Relaxed structures: Pm-3m LaMg(100) on Fm-3m Na2O(111)

5 cells of LaMg(100) on 6 of Na2O(111), with [010] along [10-1]; the film is strained by +1.2% and −2.6% in the plane and +0.9% along its normal. The learned potential PET-MAD placed the film on the substrate, for up to three pairs of terminations. DFT then relaxed up to 6 Å on each side of the interface, with the rest of the substrate held and the rest of the film rigid, and the same atoms of each slab alone.

The interface (15 La, 15 Mg, 72 Na and 36 O atoms), relaxed in r2SCAN+rVV10:
138
Lattice="3.8615 0 0 0 20.065 0 0 0 43.2" pbc="T T F"
Na 1.936 3.339 6.933
Na 0.006 6.683 6.933
Na 1.936 10.027 6.933
Na 0.006 13.372 6.933
Na 1.936 16.716 6.933
Na 0.006 20.06 6.933
O 1.936 1.113 7.755
O 0.005 4.457 7.755
O 1.936 7.802 7.755
O 0.005 11.146 7.755
O 1.936 14.49 7.755
O 0.005 17.834 7.755
Na 0.006 2.228 8.562
Na 1.937 5.572 8.562
Na 0.006 8.916 8.562
Na 1.937 12.261 8.562
Na 0.006 15.605 8.562
Na 1.937 18.949 8.562
Na 1.931 1.112 10.139
Na 0 4.456 10.139
Na 1.931 7.8 10.139
Na 0 11.145 10.139
Na 1.931 14.489 10.139
Na 0 17.833 10.139
O 0.003 2.228 10.918
O 1.934 5.572 10.918
O 0.003 8.917 10.918
O 1.934 12.261 10.918
O 0.003 15.605 10.918
O 1.934 18.949 10.918
Na 0 0 11.706
Na 1.931 3.344 11.706
Na 0 6.688 11.706
Na 1.931 10.033 11.706
Na 0 13.377 11.706
Na 1.931 16.721 11.706
Na 0 2.229 13.282
Na 1.931 5.574 13.282
Na 0 8.918 13.282
Na 1.931 12.262 13.282
Na 0 15.606 13.282
Na 1.931 18.95 13.282
O 0 0 14.07
O 1.931 3.344 14.07
O 0 6.688 14.07
O 1.931 10.033 14.07
O 0 13.377 14.07
O 1.931 16.721 14.07
Na 1.931 1.115 14.859
Na 0 4.459 14.859
Na 1.931 7.803 14.859
Na 0 11.147 14.859
Na 1.931 14.491 14.859
Na 0 17.836 14.859
Na 0 0 16.435
Na 1.931 3.344 16.435
Na 0 6.688 16.435
Na 1.931 10.033 16.435
Na 0 13.377 16.435
Na 1.931 16.721 16.435
O 1.931 1.115 17.223
O 0 4.459 17.223
O 1.931 7.803 17.223
O 0 11.147 17.223
O 1.931 14.491 17.223
O 0 17.836 17.223
Na 0 2.229 18.012
Na 1.931 5.574 18.012
Na 0 8.918 18.012
Na 1.931 12.262 18.012
Na 0 15.606 18.012
Na 1.931 18.95 18.012
Na 1.93 1.143 19.579
Na 3.861 4.487 19.601
Na 1.93 7.806 19.635
Na 3.861 11.132 19.583
Na 1.93 14.479 19.584
Na 3.861 17.826 19.594
O 3.861 15.568 20.347
O 3.86 2.215 20.352
O 1.93 5.592 20.439
O 3.861 8.913 20.376
O 1.93 12.302 20.396
O 1.93 18.991 20.411
Na 1.93 16.729 21.095
Na 3.86 20.042 21.135
Na 1.929 3.411 21.157
Na 1.93 10.133 21.17
Na 3.861 13.294 21.172
Na 3.861 6.636 21.289
Na 3.859 2.215 22.631
Na 3.861 8.953 22.676
Na 3.86 15.513 22.683
Na 1.929 18.983 22.893
Na 1.929 5.518 23.132
Na 1.929 12.392 23.203
O 1.929 16.743 23.297
O 1.928 3.247 23.428
O 1.929 10.098 23.406
O 3.858 0.019 23.886
O 3.861 6.756 23.851
O 3.86 13.487 24.059
Na 3.86 17.619 24.222
Na 1.927 1.298 24.411
Na 1.93 8.187 24.521
Na 3.86 10.843 24.533
Na 3.858 3.724 24.73
Na 1.929 15.046 24.705
Mg 0.001 6.408 25.776
Mg 3.857 19.97 25.909
Mg 3.859 13.342 26.037
Mg 0.001 9.077 27.248
Mg 3.857 16.956 27.173
La 1.911 2.894 28.32
La 1.928 11.508 28.551
La 1.936 6.769 28.666
La 1.927 14.693 28.725
La 1.927 19.254 28.676
Mg 3.858 9.107 30.434
Mg 3.856 17.014 30.494
Mg 3.854 1.143 30.625
Mg 3.857 4.78 30.597
Mg 3.857 12.987 30.823
La 1.925 2.983 32.617
La 1.925 6.996 32.617
La 1.925 11.009 32.617
La 1.925 15.022 32.617
La 1.925 19.035 32.617
Mg 3.859 0.975 34.606
Mg 3.859 4.988 34.606
Mg 3.859 9.001 34.606
Mg 3.859 13.014 34.606
Mg 3.859 17.027 34.606
La 1.925 2.981 36.472
La 1.925 6.994 36.472
La 1.925 11.007 36.472
La 1.925 15.02 36.472
La 1.925 19.033 36.472

The strained slab of Pm-3m LaMg(100) alone (15 La and 15 Mg atoms), relaxed in r2SCAN+rVV10:
30
Lattice="3.8615 0 0 0 20.065 0 0 0 23.04" pbc="T T F"
Mg 3.852 0.859 6.51
Mg 3.852 5.18 6.532
Mg 3.852 8.883 6.529
Mg 3.852 13.244 6.51
Mg 3.852 17.068 6.546
La 1.921 3.007 8.567
La 1.921 11.073 8.556
La 1.921 7.038 8.67
La 1.921 15.084 8.667
La 1.921 19.066 8.664
Mg 3.852 1.044 10.612
Mg 3.852 4.984 10.61
Mg 3.852 9.098 10.606
Mg 3.852 13.033 10.609
Mg 3.852 17.076 10.655
La 1.921 3.027 12.609
La 1.921 7.04 12.609
La 1.921 11.053 12.609
La 1.921 15.066 12.609
La 1.921 19.079 12.609
Mg 3.855 1.019 14.597
Mg 3.855 5.032 14.597
Mg 3.855 9.045 14.597
Mg 3.855 13.058 14.597
Mg 3.855 17.071 14.597
La 1.922 3.025 16.463
La 1.922 7.038 16.463
La 1.922 11.051 16.463
La 1.922 15.064 16.463
La 1.922 19.077 16.463

The interface (15 La, 15 Mg, 72 Na and 36 O atoms), relaxed in r2SCAN+rVV10:
138
Lattice="3.8615 0 0 0 20.065 0 0 0 44.8" pbc="T T F"
Na 1.936 3.339 7.252
Na 0.006 6.683 7.252
Na 1.936 10.027 7.252
Na 0.006 13.372 7.252
Na 1.936 16.716 7.252
Na 0.006 20.06 7.252
O 1.936 1.113 8.075
O 0.005 4.457 8.075
O 1.936 7.802 8.075
O 0.005 11.146 8.075
O 1.936 14.49 8.075
O 0.005 17.834 8.075
Na 0.006 2.228 8.881
Na 1.937 5.572 8.881
Na 0.006 8.916 8.881
Na 1.937 12.261 8.881
Na 0.006 15.605 8.881
Na 1.937 18.949 8.881
Na 1.931 1.112 10.458
Na 0 4.456 10.458
Na 1.931 7.8 10.458
Na 0 11.145 10.458
Na 1.931 14.489 10.458
Na 0 17.833 10.458
O 0.003 2.228 11.237
O 1.934 5.572 11.237
O 0.003 8.917 11.237
O 1.934 12.261 11.237
O 0.003 15.605 11.237
O 1.934 18.949 11.237
Na 0 0 12.025
Na 1.931 3.344 12.025
Na 0 6.688 12.025
Na 1.931 10.033 12.025
Na 0 13.377 12.025
Na 1.931 16.721 12.025
Na 0 2.229 13.601
Na 1.931 5.574 13.601
Na 0 8.918 13.601
Na 1.931 12.262 13.601
Na 0 15.606 13.601
Na 1.931 18.95 13.601
O 0 0 14.39
O 1.931 3.344 14.39
O 0 6.688 14.39
O 1.931 10.033 14.39
O 0 13.377 14.39
O 1.931 16.721 14.39
Na 1.931 1.115 15.178
Na 0 4.459 15.178
Na 1.931 7.803 15.178
Na 0 11.147 15.178
Na 1.931 14.491 15.178
Na 0 17.836 15.178
Na 0 0 16.754
Na 1.931 3.344 16.754
Na 0 6.688 16.754
Na 1.931 10.033 16.754
Na 0 13.377 16.754
Na 1.931 16.721 16.754
O 1.931 1.115 17.543
O 0 4.459 17.543
O 1.931 7.803 17.543
O 0 11.147 17.543
O 1.931 14.491 17.543
O 0 17.836 17.543
Na 0 2.229 18.331
Na 1.931 5.574 18.331
Na 0 8.918 18.331
Na 1.931 12.262 18.331
Na 0 15.606 18.331
Na 1.931 18.95 18.331
Na 1.959 1.103 19.868
Na 3.857 4.423 19.919
Na 1.928 7.799 19.882
Na 1.939 14.485 19.898
Na 0.019 11.262 19.958
Na 0.016 17.885 20.06
O 0.015 2.235 20.587
O 0.022 8.868 20.659
O 1.946 12.318 20.723
O 0.006 15.661 20.66
O 1.905 5.536 20.761
O 1.982 19.034 20.959
Na 3.816 6.638 21.428
Na 1.979 10.032 21.406
Na 0.066 0.203 21.54
Na 1.934 3.185 21.495
Na 1.934 16.637 21.559
Na 0.013 13.608 21.709
Na 0.107 8.847 22.982
Na 1.958 12.184 23.026
Na 1.84 5.885 23.081
Na 2.172 19.061 23.52
O 2.012 9.989 23.698
O 3.771 6.577 23.934
O 3.838 13.173 24.06
Na 3.78 15.374 24.611
Na 3.545 4.136 24.703
Na 0.071 10.927 24.7
Na 2.265 8.207 24.951
Na 1.867 13.501 25.331
Na 1.429 1.554 25.515
Na 0.463 17.954 25.944
O 1.626 3.943 26.007
Na 0.592 6.173 26.053
O 1.843 15.784 26.061
O 2.251 19.431 26.1
La 2.189 3.876 28.06
La 2.192 15.597 28.104
La 2.349 19.74 28.175
La 2.296 11.315 28.438
La 2.333 7.988 28.796
Mg 0.361 1.83 30.17
Mg 0.348 13.517 30.234
Mg 0.357 17.689 30.186
Mg 0.356 5.657 30.355
Mg 0.369 9.838 30.701
La 2.292 15.681 32.17
La 2.289 19.77 32.153
La 2.293 3.691 32.291
La 2.29 7.667 32.361
La 2.293 11.788 32.459
Mg 0.362 1.692 34.313
Mg 0.362 5.706 34.313
Mg 0.362 9.719 34.313
Mg 0.362 13.732 34.313
Mg 0.362 17.744 34.313
La 2.29 3.697 36.319
La 2.29 7.71 36.319
La 2.29 11.723 36.319
La 2.29 15.736 36.319
La 2.29 19.749 36.319
Mg 0.362 1.687 38.319
Mg 0.362 5.7 38.319
Mg 0.362 9.713 38.319
Mg 0.362 13.726 38.319
Mg 0.362 17.739 38.319

The strained slab of Pm-3m LaMg(100) alone (15 La and 15 Mg atoms), relaxed in r2SCAN+rVV10:
30
Lattice="3.8615 0 0 0 20.065 0 0 0 23.04" pbc="T T F"
La 2.517 3.877 6.597
La 2.517 7.895 6.607
La 2.517 11.899 6.591
La 2.517 15.919 6.603
La 2.517 19.933 6.598
Mg 0.586 1.874 8.484
Mg 0.587 5.88 8.483
Mg 0.587 9.909 8.49
Mg 0.587 13.9 8.477
Mg 0.586 17.93 8.484
La 2.518 3.878 10.444
La 2.518 7.892 10.439
La 2.518 15.916 10.436
La 2.518 19.934 10.443
La 2.518 11.909 10.45
Mg 0.588 1.874 12.435
Mg 0.588 5.887 12.435
Mg 0.588 9.9 12.435
Mg 0.588 13.913 12.435
Mg 0.588 17.926 12.435
La 2.516 3.879 14.441
La 2.516 7.892 14.441
La 2.516 11.905 14.441
La 2.516 15.918 14.441
La 2.516 19.931 14.441
Mg 0.588 1.868 16.441
Mg 0.588 5.881 16.441
Mg 0.588 9.894 16.441
Mg 0.588 13.907 16.441
Mg 0.588 17.92 16.441
